Relaxed point defects in Si11Ge2 (Pnma)

Each is one defect in a periodic cell, named by the atoms that it adds and removes. Nearby atoms may have rearranged, and its site needn't be the most stable one. Unless it was free, the lattice is the bulk crystal's, which may come from another functional.

One Si vacancy (Ge24Si131, charge -3, atomic moments summing to 0.5 μB), loosely relaxed in r2SCAN:
155
Lattice="0 -11.6124 0 -11.693 0 0 0 0 -23.7999" pbc="T T T"
Ge -0.638 -6.911 -23.522
Ge -0.638 -2.763 -23.513
Si -7.736 -10.656 -23.205
Si -7.797 -6.802 -23.23
Si -7.772 -2.906 -23.223
Si -9.092 -8.761 -22.871
Si -9.055 -0.961 -22.86
Si -9.053 -4.847 -22.841
Si -4.593 -8.689 -22.141
Si -4.6 -4.846 -22.138
Si -4.596 -0.989 -22.139
Si -5.872 -10.644 -21.757
Si -5.925 -6.781 -21.766
Si -5.911 -2.912 -21.761
Ge -1.328 -10.678 -21.725
Si -1.364 -6.818 -21.205
Si -1.376 -2.883 -21.201
Si -2.619 -8.779 -20.825
Si -2.62 -4.852 -20.799
Si -2.638 -0.926 -20.809
Si -9.721 -8.767 -20.628
Si -9.719 -4.843 -20.613
Si -9.707 -0.933 -20.623
Ge -11.074 -10.661 -20.029
Ge -10.962 -6.805 -20.012
Ge -10.969 -2.887 -20.009
Si -6.646 -10.648 -19.518
Si -6.651 -6.778 -19.513
Si -6.645 -2.905 -19.509
Si -7.922 -8.714 -19.129
Si -7.914 -4.839 -19.114
Si -7.916 -0.97 -19.118
Si -3.416 -8.724 -18.601
Si -3.423 -4.846 -18.578
Si -3.423 -0.97 -18.59
Si -4.736 -10.649 -18.18
Si -4.732 -6.787 -18.186
Si -4.731 -2.906 -18.177
Si -10.572 -10.653 -17.621
Si -10.583 -6.785 -17.603
Si -10.584 -2.902 -17.602
Si -9.274 -8.721 -17.2
Si -9.284 -4.843 -17.198
Si -9.273 -0.969 -17.193
Si -2.056 -8.719 -16.666
Si -2.054 -4.84 -16.654
Si -2.056 -0.962 -16.662
Si -0.771 -10.648 -16.257
Si -0.788 -6.781 -16.255
Si -0.789 -2.901 -16.252
Ge -5.104 -10.647 -15.775
Ge -5.106 -6.775 -15.779
Ge -5.109 -2.908 -15.774
Si -3.839 -8.71 -15.149
Si -3.843 -4.841 -15.144
Si -3.842 -0.971 -15.147
Si -8.477 -8.707 -14.982
Si -8.478 -4.84 -14.979
Si -8.478 -0.973 -14.976
Si -7.182 -10.647 -14.565
Si -7.179 -6.776 -14.559
Si -7.181 -2.907 -14.555
Si -0.039 -10.646 -14.005
Si -0.035 -6.778 -14.007
Si -0.037 -2.903 -14.003
Si -10.422 -8.713 -13.602
Si -10.425 -4.841 -13.602
Si -10.423 -0.969 -13.599
Si -3.159 -8.71 -12.927
Si -3.159 -4.839 -12.924
Si -3.16 -0.967 -12.926
Si -1.876 -10.646 -12.503
Si -1.875 -6.776 -12.507
Si -1.877 -2.904 -12.505
Ge -6.513 -10.648 -12.235
Ge -6.512 -6.777 -12.228
Ge -6.512 -2.911 -12.226
Ge -5.157 -8.713 -11.601
Ge -5.155 -4.844 -11.597
Ge -5.158 -0.971 -11.602
Si -9.797 -8.712 -11.326
Si -9.797 -4.841 -11.327
Si -9.798 -0.97 -11.323
Si -8.512 -10.648 -10.912
Si -8.514 -6.778 -10.91
Si -8.514 -2.907 -10.909
Si -1.253 -10.646 -10.225
Si -1.248 -6.775 -10.231
Si -1.249 -2.903 -10.229
Si -11.637 -8.713 -9.825
Si -11.636 -4.84 -9.828
Si -11.638 -0.969 -9.821
Si -4.487 -8.714 -9.269
Si -4.484 -4.839 -9.268
Si -4.487 -0.968 -9.271
Si -3.192 -6.778 -8.851
Si -3.191 -10.649 -8.835
Si -3.19 -2.903 -8.846
Si -7.828 -10.647 -8.694
Si -7.831 -6.774 -8.693
Si -7.831 -2.905 -8.69
Ge -6.565 -8.708 -8.064
Ge -6.563 -4.839 -8.064
Ge -6.563 -0.97 -8.063
Si -10.893 -8.713 -7.574
Si -10.887 -4.839 -7.578
Si -10.896 -0.967 -7.569
Si -9.614 -10.648 -7.181
Si -9.618 -6.779 -7.18
Si -9.616 -2.902 -7.176
Si -2.411 -10.643 -6.603
Si -2.399 -6.776 -6.629
Si -2.397 -2.892 -6.623
Si -1.096 -8.714 -6.215
Si -1.096 -4.835 -6.231
Si -1.092 -0.956 -6.2
Si -6.932 -8.706 -5.662
Si -6.934 -4.833 -5.662
Si -6.925 -0.967 -5.659
Si -8.235 -10.645 -5.27
Si -8.246 -6.767 -5.262
Si -8.247 -2.899 -5.255
Si -3.771 -6.777 -4.712
Si -3.769 -2.898 -4.705
Si -3.74 -10.641 -4.649
Si -5.037 -8.712 -4.307
Si -5.035 -4.837 -4.312
Si -5.032 -0.959 -4.299
Ge -0.718 -8.73 -3.813
Ge -0.74 -4.828 -3.825
Ge -0.713 -0.93 -3.788
Si -1.982 -6.782 -3.199
Si -1.982 -2.877 -3.193
Si -9.046 -10.649 -3.068
Si -1.991 -10.634 -3.06
Si -9.065 -6.772 -3.052
Si -9.061 -2.885 -3.037
Si -10.324 -8.716 -2.62
Si -10.349 -4.831 -2.63
Si -10.331 -0.949 -2.563
Si -5.806 -8.704 -2.069
Si -5.801 -4.835 -2.067
Si -5.782 -0.958 -2.054
Si -7.106 -10.643 -1.684
Si -7.117 -6.772 -1.689
Si -7.102 -2.898 -1.682
Si -2.682 -6.79 -0.98
Si -2.675 -2.861 -0.973
Si -2.478 -10.594 -0.74
Si -3.949 -8.747 -0.612
Si -3.936 -4.827 -0.601
Si -3.911 -0.885 -0.594
Ge -11.151 -9.09 -0.348
Ge -11.081 -4.837 -0.314
Ge -11.13 -0.552 -0.256

One interstitial Ge atom (Ge25Si132, charge +2), relaxed in r2SCAN:
157
Lattice="0 -11.6124 0 -11.693 0 0 0 0 -23.7999" pbc="T T T"
Ge -0.635 -10.644 -23.599
Ge -0.654 -6.768 -23.522
Ge -0.654 -2.909 -23.521
Si -7.719 -10.643 -23.237
Si -7.709 -6.767 -23.236
Si -7.707 -2.906 -23.235
Si -8.988 -8.701 -22.836
Si -8.993 -4.836 -22.823
Si -8.988 -0.97 -22.837
Si -4.586 -8.711 -22.15
Si -4.565 -4.838 -22.137
Si -4.582 -0.965 -22.149
Si -5.878 -10.644 -21.751
Si -5.871 -6.768 -21.74
Si -5.869 -2.906 -21.74
Si -1.309 -10.64 -21.271
Si -1.315 -6.758 -21.196
Si -1.304 -2.912 -21.191
Si -2.622 -8.679 -20.8
Si -2.618 -4.833 -20.773
Si -2.62 -0.987 -20.791
Si -9.654 -8.663 -20.614
Si -9.677 -4.841 -20.607
Si -9.651 -1.007 -20.615
Ge -10.865 -10.643 -20.046
Ge -10.948 -6.763 -19.97
Ge -10.939 -2.912 -19.967
Si -6.631 -10.638 -19.515
Si -6.627 -6.764 -19.499
Si -6.633 -2.905 -19.502
Si -7.885 -8.701 -19.081
Si -7.899 -4.833 -19.088
Si -7.884 -0.961 -19.08
Ge -1.666 -10.637 -18.612
Si -3.396 -4.843 -18.551
Si -3.447 -8.668 -18.547
Si -3.452 -1.02 -18.545
Si -4.744 -10.649 -18.137
Si -4.75 -6.725 -18.125
Si -4.759 -2.957 -18.126
Si -10.554 -10.645 -17.559
Si -10.571 -6.762 -17.575
Si -10.569 -2.914 -17.574
Si -9.265 -8.689 -17.17
Si -9.254 -4.839 -17.164
Si -9.264 -0.989 -17.17
Si -2.059 -8.662 -16.57
Si -2.054 -4.833 -16.62
Si -2.063 -1.004 -16.576
Si -0.759 -6.747 -16.21
Si -0.757 -2.92 -16.211
Si -0.762 -10.64 -16.136
Ge -5.114 -10.643 -15.737
Ge -5.104 -6.764 -15.73
Ge -5.107 -2.912 -15.732
Si -3.868 -8.711 -15.091
Si -3.833 -4.836 -15.103
Si -3.87 -0.963 -15.092
Si -8.472 -8.707 -14.949
Si -8.469 -4.837 -14.946
Si -8.473 -0.964 -14.948
Si -7.189 -10.643 -14.531
Si -7.182 -6.772 -14.53
Si -7.184 -2.902 -14.531
Si -0.03 -6.769 -13.963
Si -0.028 -2.907 -13.962
Si -0.004 -10.643 -13.89
Si -10.409 -8.693 -13.57
Si -10.414 -4.838 -13.576
Si -10.409 -0.983 -13.569
Si -3.155 -8.705 -12.883
Si -3.154 -4.837 -12.888
Si -3.156 -0.97 -12.885
Si -1.89 -10.645 -12.467
Si -1.876 -6.771 -12.483
Si -1.875 -2.905 -12.483
Ge -6.509 -10.645 -12.208
Ge -6.51 -6.775 -12.205
Ge -6.511 -2.904 -12.206
Ge -5.164 -8.71 -11.584
Ge -5.162 -4.839 -11.588
Ge -5.166 -0.969 -11.584
Si -9.789 -8.709 -11.298
Si -9.791 -4.839 -11.306
Si -9.789 -0.969 -11.298
Si -8.512 -10.647 -10.9
Si -8.513 -6.773 -10.899
Si -8.512 -2.907 -10.897
Si -1.246 -10.645 -10.204
Si -1.245 -6.773 -10.214
Si -1.246 -2.903 -10.214
Si -11.639 -8.709 -9.821
Si -11.638 -4.839 -9.824
Si -11.638 -0.97 -9.821
Si -4.489 -8.71 -9.261
Si -4.491 -4.84 -9.264
Si -4.488 -0.97 -9.261
Si -3.202 -10.647 -8.855
Si -3.2 -6.775 -8.859
Si -3.2 -2.907 -8.858
Si -7.822 -10.646 -8.686
Si -7.823 -6.775 -8.686
Si -7.823 -2.905 -8.685
Ge -6.564 -8.71 -8.065
Ge -6.564 -4.84 -8.065
Ge -6.564 -0.969 -8.066
Si -10.878 -8.712 -7.582
Si -10.88 -4.841 -7.585
Si -10.878 -0.97 -7.583
Si -9.616 -10.648 -7.186
Si -9.617 -6.777 -7.186
Si -9.617 -2.908 -7.185
Si -2.399 -10.646 -6.646
Si -2.398 -6.773 -6.646
Si -2.398 -2.903 -6.646
Si -1.093 -8.71 -6.254
Si -1.092 -4.838 -6.253
Si -1.092 -0.969 -6.253
Si -6.936 -8.709 -5.669
Si -6.934 -4.839 -5.67
Si -6.935 -0.968 -5.67
Si -8.24 -10.645 -5.278
Si -8.239 -6.772 -5.28
Si -8.238 -2.904 -5.279
Si -3.773 -10.648 -4.74
Si -3.769 -6.777 -4.735
Si -3.769 -2.906 -4.734
Si -5.031 -8.711 -4.336
Si -5.03 -4.841 -4.336
Si -5.031 -0.97 -4.336
Ge -0.715 -8.709 -3.859
Ge -0.715 -4.839 -3.857
Ge -0.715 -0.969 -3.857
Si -1.976 -10.646 -3.245
Si -1.974 -6.775 -3.234
Si -1.974 -2.905 -3.234
Si -9.038 -10.647 -3.065
Si -9.035 -6.773 -3.068
Si -9.037 -2.909 -3.068
Si -10.325 -8.707 -2.671
Si -10.33 -4.84 -2.664
Si -10.325 -0.972 -2.67
Si -5.787 -8.709 -2.095
Si -5.783 -4.838 -2.096
Si -5.787 -0.97 -2.095
Si -7.086 -10.646 -1.705
Si -7.084 -6.772 -1.707
Si -7.086 -2.905 -1.706
Si -2.676 -10.646 -1.037
Si -2.661 -6.772 -1.02
Si -2.661 -2.908 -1.02
Si -3.937 -8.706 -0.615
Si -3.94 -4.839 -0.609
Si -3.937 -0.972 -0.615
Ge -10.988 -8.689 -0.346
Ge -10.992 -4.838 -0.338
Ge -10.989 -0.987 -0.346

One interstitial Ge atom (Ge25Si132, charge -2), relaxed in r2SCAN:
157
Lattice="0 -11.6124 0 -11.693 0 0 0 0 -23.7999" pbc="T T T"
Ge -0.678 -10.65 -23.45
Ge -0.668 -6.797 -23.502
Ge -0.664 -2.925 -23.519
Si -7.717 -10.646 -23.222
Si -7.707 -6.76 -23.241
Si -7.729 -2.924 -23.238
Si -8.976 -8.685 -22.852
Si -9.013 -4.843 -22.82
Si -8.984 -0.977 -22.847
Si -4.6 -0.997 -22.153
Si -4.57 -8.715 -22.121
Si -4.571 -4.841 -22.132
Si -5.876 -10.652 -21.736
Si -5.874 -6.768 -21.738
Si -5.9 -2.919 -21.744
Si -1.342 -6.779 -21.174
Si -1.348 -2.905 -21.199
Si -1.328 -10.645 -21.069
Si -2.62 -4.838 -20.771
Si -2.65 -0.986 -20.767
Si -2.625 -8.708 -20.747
Si -9.609 -8.573 -20.634
Si -9.715 -4.78 -20.607
Si -9.637 -0.96 -20.627
Ge -10.768 -10.551 -20.096
Ge -10.959 -6.716 -19.974
Ge -10.989 -2.827 -19.967
Si -6.652 -10.625 -19.499
Si -6.617 -6.734 -19.49
Si -6.638 -2.91 -19.5
Si -7.87 -8.66 -19.087
Si -7.925 -4.818 -19.094
Si -7.883 -0.967 -19.087
Ge -1.062 -0.142 -18.713
Si -3.429 -8.704 -18.536
Si -3.407 -4.831 -18.542
Si -3.52 -0.94 -18.538
Si -4.771 -10.618 -18.139
Si -4.719 -6.753 -18.146
Si -4.751 -2.924 -18.143
Si -10.544 -10.619 -17.6
Si -10.586 -6.752 -17.569
Si -10.621 -2.856 -17.575
Si -9.255 -8.672 -17.179
Si -9.305 -4.808 -17.174
Si -9.271 -0.952 -17.184
Si -2.071 -8.71 -16.621
Si -2.052 -4.845 -16.615
Si -2.096 -1.024 -16.542
Si -0.812 -10.651 -16.29
Si -0.797 -6.784 -16.225
Si -0.797 -2.928 -16.181
Ge -5.133 -10.625 -15.738
Ge -5.113 -6.765 -15.748
Ge -5.142 -2.922 -15.748
Si -3.855 -8.699 -15.112
Si -3.849 -4.836 -15.117
Si -3.92 -0.976 -15.096
Si -8.48 -8.693 -14.954
Si -8.502 -4.839 -14.956
Si -8.488 -0.965 -14.96
Si -7.195 -6.768 -14.551
Si -7.21 -10.642 -14.544
Si -7.213 -2.914 -14.546
Si -0.049 -10.633 -14.01
Si -0.045 -6.784 -13.983
Si -0.033 -2.921 -13.953
Si -10.424 -8.713 -13.592
Si -10.432 -4.857 -13.574
Si -10.442 -0.965 -13.596
Si -3.164 -8.718 -12.901
Si -3.164 -4.845 -12.9
Si -3.175 -0.973 -12.897
Si -1.884 -10.661 -12.506
Si -1.889 -6.787 -12.499
Si -1.891 -2.911 -12.495
Ge -6.531 -10.651 -12.221
Ge -6.524 -6.782 -12.222
Ge -6.526 -2.916 -12.221
Ge -5.17 -8.721 -11.598
Ge -5.167 -4.852 -11.595
Ge -5.177 -0.978 -11.594
Si -9.8 -8.72 -11.324
Si -9.798 -4.863 -11.311
Si -9.803 -0.983 -11.329
Si -8.529 -10.66 -10.914
Si -8.523 -6.798 -10.902
Si -8.528 -2.924 -10.912
Si -1.262 -10.663 -10.235
Si -1.258 -6.79 -10.229
Si -1.258 -2.914 -10.228
Si -11.647 -8.728 -9.838
Si -11.646 -4.855 -9.832
Si -11.643 -0.983 -9.839
Si -4.497 -8.726 -9.272
Si -4.493 -4.85 -9.269
Si -4.502 -0.982 -9.269
Si -3.203 -10.663 -8.866
Si -3.207 -6.794 -8.863
Si -3.206 -2.917 -8.858
Si -7.838 -10.667 -8.699
Si -7.826 -6.8 -8.694
Si -7.833 -2.927 -8.699
Ge -6.57 -8.738 -8.064
Ge -6.568 -4.859 -8.069
Ge -6.579 -0.99 -8.068
Si -10.891 -8.73 -7.595
Si -10.889 -4.858 -7.59
Si -10.888 -0.985 -7.596
Si -9.622 -10.666 -7.188
Si -9.62 -6.797 -7.192
Si -9.622 -2.924 -7.19
Si -2.409 -10.658 -6.647
Si -2.402 -6.791 -6.649
Si -2.4 -2.917 -6.649
Si -1.094 -0.98 -6.251
Si -1.097 -8.728 -6.249
Si -1.096 -4.858 -6.249
Si -6.939 -8.734 -5.669
Si -6.941 -4.859 -5.673
Si -6.948 -0.989 -5.674
Si -8.253 -10.667 -5.27
Si -8.246 -6.798 -5.279
Si -8.251 -2.926 -5.273
Si -3.772 -10.667 -4.725
Si -3.774 -6.794 -4.736
Si -3.774 -2.919 -4.741
Si -5.035 -8.729 -4.328
Si -5.033 -4.853 -4.341
Si -5.044 -0.986 -4.335
Ge -0.72 -0.986 -3.851
Ge -0.722 -8.731 -3.847
Ge -0.727 -4.858 -3.849
Si -1.985 -10.668 -3.214
Si -1.987 -6.794 -3.224
Si -1.988 -2.916 -3.229
Si -9.049 -10.664 -3.051
Si -9.046 -6.795 -3.066
Si -9.049 -2.925 -3.058
Si -10.337 -4.862 -2.654
Si -10.337 -8.723 -2.647
Si -10.339 -0.986 -2.64
Si -5.787 -8.718 -2.087
Si -5.78 -4.847 -2.101
Si -5.793 -0.975 -2.096
Si -7.095 -10.649 -1.694
Si -7.086 -6.773 -1.711
Si -7.091 -2.917 -1.704
Si -2.669 -10.665 -1
Si -2.673 -6.792 -1.007
Si -2.67 -2.914 -1.016
Si -3.947 -8.725 -0.597
Si -3.941 -4.846 -0.604
Si -3.956 -0.979 -0.62
Ge -11.004 -8.736 -0.32
Ge -11.012 -4.865 -0.333
Ge -11.016 -0.97 -0.317

One interstitial Ge atom (Ge25Si132, charge +1, atomic moments summing to 0.4 μB), loosely relaxed in r2SCAN:
157
Lattice="0 -11.6124 0 -11.693 0 0 0 0 -23.7999" pbc="T T T"
Ge -0.63 -10.643 -23.581
Ge -0.66 -6.777 -23.509
Ge -0.656 -2.916 -23.513
Si -7.715 -10.656 -23.228
Si -7.707 -6.774 -23.235
Si -7.705 -2.924 -23.241
Si -8.98 -8.707 -22.839
Si -8.995 -4.846 -22.818
Si -8.981 -0.99 -22.846
Si -4.587 -8.727 -22.132
Si -4.569 -4.848 -22.131
Si -4.576 -0.985 -22.134
Si -5.879 -10.664 -21.734
Si -5.872 -6.778 -21.732
Si -5.877 -2.917 -21.736
Si -1.315 -10.676 -21.26
Si -1.321 -6.771 -21.18
Si -1.326 -2.92 -21.189
Si -2.623 -8.69 -20.764
Si -2.623 -4.845 -20.764
Si -2.62 -0.987 -20.776
Si -9.64 -8.669 -20.619
Si -9.682 -4.853 -20.601
Si -9.639 -1.064 -20.628
Ge -10.807 -10.674 -20.101
Ge -10.951 -6.782 -19.966
Ge -10.961 -2.935 -19.966
Si -6.64 -10.655 -19.496
Si -6.636 -6.762 -19.492
Si -6.618 -2.916 -19.489
Si -7.881 -8.707 -19.081
Si -7.905 -4.833 -19.085
Si -7.889 -0.985 -19.085
Ge -1.318 -10.15 -18.681
Si -3.512 -8.657 -18.521
Si -3.409 -4.816 -18.543
Si -3.392 -0.942 -18.542
Si -4.75 -10.644 -18.137
Si -4.763 -6.701 -18.124
Si -4.72 -2.885 -18.15
Si -10.55 -10.652 -17.575
Si -10.585 -6.777 -17.573
Si -10.59 -2.923 -17.57
Si -9.269 -8.699 -17.176
Si -9.271 -4.848 -17.168
Si -9.272 -1.005 -17.174
Si -2.081 -8.659 -16.567
Si -2.058 -4.829 -16.619
Si -2.064 -0.982 -16.591
Si -0.777 -6.75 -16.211
Si -0.783 -2.907 -16.209
Si -0.787 -10.66 -16.149
Ge -5.113 -2.904 -15.753
Ge -5.117 -10.655 -15.738
Ge -5.116 -6.756 -15.728
Si -3.89 -8.709 -15.087
Si -3.844 -4.828 -15.111
Si -3.863 -0.976 -15.098
Si -8.475 -8.708 -14.952
Si -8.478 -0.97 -14.952
Si -8.483 -4.836 -14.949
Si -7.191 -10.647 -14.538
Si -7.193 -6.768 -14.534
Si -7.185 -2.906 -14.542
Si -0.033 -6.763 -13.968
Si -0.034 -2.901 -13.968
Si -0.004 -10.633 -13.917
Si -10.412 -8.689 -13.571
Si -10.423 -4.832 -13.574
Si -10.416 -0.976 -13.575
Si -3.163 -8.702 -12.887
Si -3.159 -4.831 -12.897
Si -3.16 -0.966 -12.892
Si -1.888 -10.641 -12.482
Si -1.882 -6.768 -12.49
Si -1.879 -2.9 -12.486
Ge -6.514 -10.646 -12.213
Ge -6.514 -6.776 -12.21
Ge -6.512 -2.903 -12.216
Ge -5.168 -8.711 -11.584
Ge -5.165 -4.839 -11.594
Ge -5.165 -0.968 -11.588
Si -9.788 -8.704 -11.301
Si -9.792 -4.837 -11.306
Si -9.79 -0.967 -11.304
Si -8.514 -10.644 -10.901
Si -8.512 -6.771 -10.896
Si -8.512 -2.905 -10.903
Si -1.248 -10.644 -10.215
Si -1.248 -6.772 -10.221
Si -1.248 -2.902 -10.218
Si -11.64 -8.708 -9.826
Si -11.639 -4.838 -9.825
Si -11.639 -0.969 -9.826
Si -4.492 -8.711 -9.261
Si -4.491 -4.841 -9.27
Si -4.491 -0.97 -9.265
Si -3.202 -10.647 -8.859
Si -3.199 -6.777 -8.86
Si -3.2 -2.908 -8.859
Si -7.825 -10.645 -8.687
Si -7.822 -6.774 -8.685
Si -7.824 -2.904 -8.689
Ge -6.565 -8.71 -8.06
Ge -6.564 -4.837 -8.066
Ge -6.565 -0.968 -8.064
Si -10.881 -8.713 -7.586
Si -10.881 -4.843 -7.585
Si -10.88 -0.971 -7.585
Si -9.617 -10.649 -7.185
Si -9.617 -6.779 -7.185
Si -9.618 -2.909 -7.187
Si -2.399 -10.648 -6.648
Si -2.398 -6.777 -6.646
Si -2.398 -2.906 -6.647
Si -1.093 -8.713 -6.252
Si -1.092 -0.971 -6.251
Si -1.092 -4.842 -6.25
Si -6.936 -8.712 -5.663
Si -6.933 -4.841 -5.67
Si -6.938 -0.971 -5.668
Si -8.242 -10.647 -5.274
Si -8.239 -6.774 -5.278
Si -8.241 -2.908 -5.277
Si -3.772 -10.654 -4.739
Si -3.767 -6.783 -4.733
Si -3.768 -2.911 -4.734
Si -5.03 -8.717 -4.33
Si -5.028 -4.846 -4.336
Si -5.033 -0.976 -4.335
Ge -0.717 -8.714 -3.855
Ge -0.717 -4.845 -3.853
Ge -0.717 -0.974 -3.854
Si -1.979 -10.651 -3.237
Si -1.977 -6.781 -3.228
Si -1.977 -2.911 -3.23
Si -9.039 -10.651 -3.059
Si -9.034 -6.778 -3.065
Si -9.039 -2.916 -3.065
Si -10.327 -8.71 -2.666
Si -10.332 -4.847 -2.655
Si -10.327 -0.977 -2.664
Si -5.786 -8.719 -2.088
Si -5.778 -4.847 -2.097
Si -5.783 -0.978 -2.093
Si -7.085 -10.655 -1.698
Si -7.082 -6.778 -1.704
Si -7.082 -2.916 -1.709
Si -2.672 -10.655 -1.025
Si -2.664 -6.783 -1.013
Si -2.662 -2.914 -1.015
Si -3.94 -8.717 -0.601
Si -3.941 -4.847 -0.603
Si -3.941 -0.98 -0.603
Ge -10.987 -8.694 -0.342
Ge -10.997 -4.848 -0.329
Ge -10.993 -0.992 -0.34

One interstitial Ge atom (Ge25Si132, charge -1, atomic moments summing to 0.3 μB), relaxed in r2SCAN:
157
Lattice="0 -11.6124 0 -11.693 0 0 0 0 -23.7999" pbc="T T T"
Ge -0.672 -10.656 -23.465
Ge -0.666 -6.794 -23.502
Ge -0.661 -2.922 -23.517
Si -7.717 -10.645 -23.224
Si -7.707 -6.76 -23.244
Si -7.722 -2.921 -23.239
Si -8.979 -8.687 -22.854
Si -9.01 -4.843 -22.82
Si -8.984 -0.979 -22.844
Si -4.573 -8.712 -22.123
Si -4.574 -4.84 -22.131
Si -4.599 -0.986 -22.146
Si -5.879 -10.647 -21.734
Si -5.877 -6.77 -21.736
Si -5.894 -2.916 -21.74
Si -1.343 -6.78 -21.177
Si -1.345 -2.91 -21.197
Si -1.325 -10.637 -21.088
Si -2.622 -4.842 -20.769
Si -2.646 -0.989 -20.766
Si -2.628 -8.707 -20.749
Si -9.615 -8.577 -20.636
Si -9.712 -4.791 -20.608
Si -9.641 -0.967 -20.626
Ge -10.769 -10.558 -20.096
Ge -10.963 -6.72 -19.974
Ge -10.984 -2.842 -19.971
Si -6.654 -10.626 -19.495
Si -6.617 -6.741 -19.486
Si -6.639 -2.913 -19.497
Si -7.878 -8.665 -19.086
Si -7.924 -4.825 -19.095
Si -7.885 -0.969 -19.088
Ge -1.079 -0.106 -18.711
Si -3.425 -8.712 -18.536
Si -3.406 -4.84 -18.541
Si -3.523 -0.951 -18.532
Si -4.771 -10.622 -18.139
Si -4.718 -6.761 -18.145
Si -4.753 -2.935 -18.14
Si -10.546 -10.626 -17.603
Si -10.592 -6.75 -17.572
Si -10.618 -2.867 -17.58
Si -9.267 -8.672 -17.181
Si -9.3 -4.812 -17.175
Si -9.274 -0.96 -17.184
Si -2.072 -8.707 -16.618
Si -2.053 -4.848 -16.615
Si -2.095 -1.03 -16.55
Si -0.814 -10.646 -16.273
Si -0.798 -6.784 -16.223
Si -0.793 -2.932 -16.186
Ge -5.132 -10.626 -15.739
Ge -5.118 -6.767 -15.75
Ge -5.139 -2.923 -15.745
Si -3.86 -8.698 -15.112
Si -3.852 -4.84 -15.118
Si -3.917 -0.972 -15.097
Si -8.486 -8.697 -14.957
Si -8.499 -4.84 -14.959
Si -8.486 -0.967 -14.961
Si -7.206 -10.64 -14.544
Si -7.196 -6.769 -14.55
Si -7.209 -2.914 -14.542
Si -0.042 -10.647 -14.001
Si -0.044 -6.784 -13.983
Si -0.031 -2.924 -13.957
Si -10.431 -8.716 -13.592
Si -10.43 -4.857 -13.573
Si -10.436 -0.974 -13.593
Si -3.168 -8.719 -12.902
Si -3.165 -4.848 -12.903
Si -3.174 -0.975 -12.899
Si -1.885 -10.658 -12.507
Si -1.888 -6.787 -12.498
Si -1.89 -2.913 -12.495
Ge -6.527 -10.653 -12.22
Ge -6.52 -6.784 -12.223
Ge -6.523 -2.917 -12.219
Ge -5.172 -8.722 -11.596
Ge -5.169 -4.852 -11.596
Ge -5.177 -0.979 -11.592
Si -9.8 -8.721 -11.323
Si -9.796 -4.861 -11.31
Si -9.801 -0.981 -11.324
Si -8.526 -10.659 -10.909
Si -8.518 -6.795 -10.903
Si -8.525 -2.921 -10.909
Si -1.258 -10.66 -10.234
Si -1.256 -6.788 -10.228
Si -1.258 -2.914 -10.226
Si -11.646 -8.726 -9.837
Si -11.646 -4.854 -9.831
Si -11.644 -0.981 -9.836
Si -4.497 -8.727 -9.271
Si -4.496 -4.852 -9.271
Si -4.502 -0.982 -9.268
Si -3.204 -10.662 -8.865
Si -3.206 -6.792 -8.864
Si -3.207 -2.917 -8.86
Si -7.836 -10.664 -8.695
Si -7.827 -6.797 -8.692
Si -7.835 -2.923 -8.696
Ge -6.57 -8.733 -8.064
Ge -6.571 -4.857 -8.07
Ge -6.577 -0.987 -8.067
Si -10.891 -8.727 -7.594
Si -10.89 -4.856 -7.589
Si -10.889 -0.983 -7.593
Si -9.624 -10.662 -7.187
Si -9.622 -6.793 -7.192
Si -9.624 -2.921 -7.189
Si -2.403 -6.789 -6.65
Si -2.407 -10.658 -6.648
Si -2.401 -2.915 -6.65
Si -1.096 -0.98 -6.25
Si -1.097 -8.726 -6.25
Si -1.098 -4.855 -6.249
Si -6.941 -8.73 -5.669
Si -6.942 -4.855 -5.673
Si -6.947 -0.984 -5.672
Si -8.253 -10.662 -5.271
Si -8.248 -6.792 -5.279
Si -8.251 -2.921 -5.275
Si -3.772 -10.663 -4.73
Si -3.773 -6.792 -4.737
Si -3.773 -2.916 -4.74
Si -5.036 -8.727 -4.331
Si -5.033 -4.852 -4.342
Si -5.042 -0.983 -4.336
Ge -0.723 -8.728 -3.85
Ge -0.725 -4.856 -3.85
Ge -0.721 -0.983 -3.851
Si -1.985 -10.664 -3.218
Si -1.985 -6.793 -3.226
Si -1.986 -2.916 -3.229
Si -9.049 -10.661 -3.054
Si -9.045 -6.792 -3.066
Si -9.047 -2.922 -3.06
Si -10.337 -4.858 -2.653
Si -10.338 -8.721 -2.648
Si -10.339 -0.984 -2.644
Si -5.788 -8.718 -2.09
Si -5.779 -4.846 -2.103
Si -5.791 -0.976 -2.095
Si -7.093 -10.65 -1.696
Si -7.084 -6.773 -1.712
Si -7.089 -2.917 -1.706
Si -2.667 -10.661 -1.002
Si -2.671 -6.789 -1.009
Si -2.67 -2.913 -1.014
Si -3.947 -8.723 -0.598
Si -3.943 -4.847 -0.603
Si -3.953 -0.977 -0.612
Ge -11.007 -8.732 -0.322
Ge -11.01 -4.861 -0.332
Ge -11.011 -0.973 -0.321
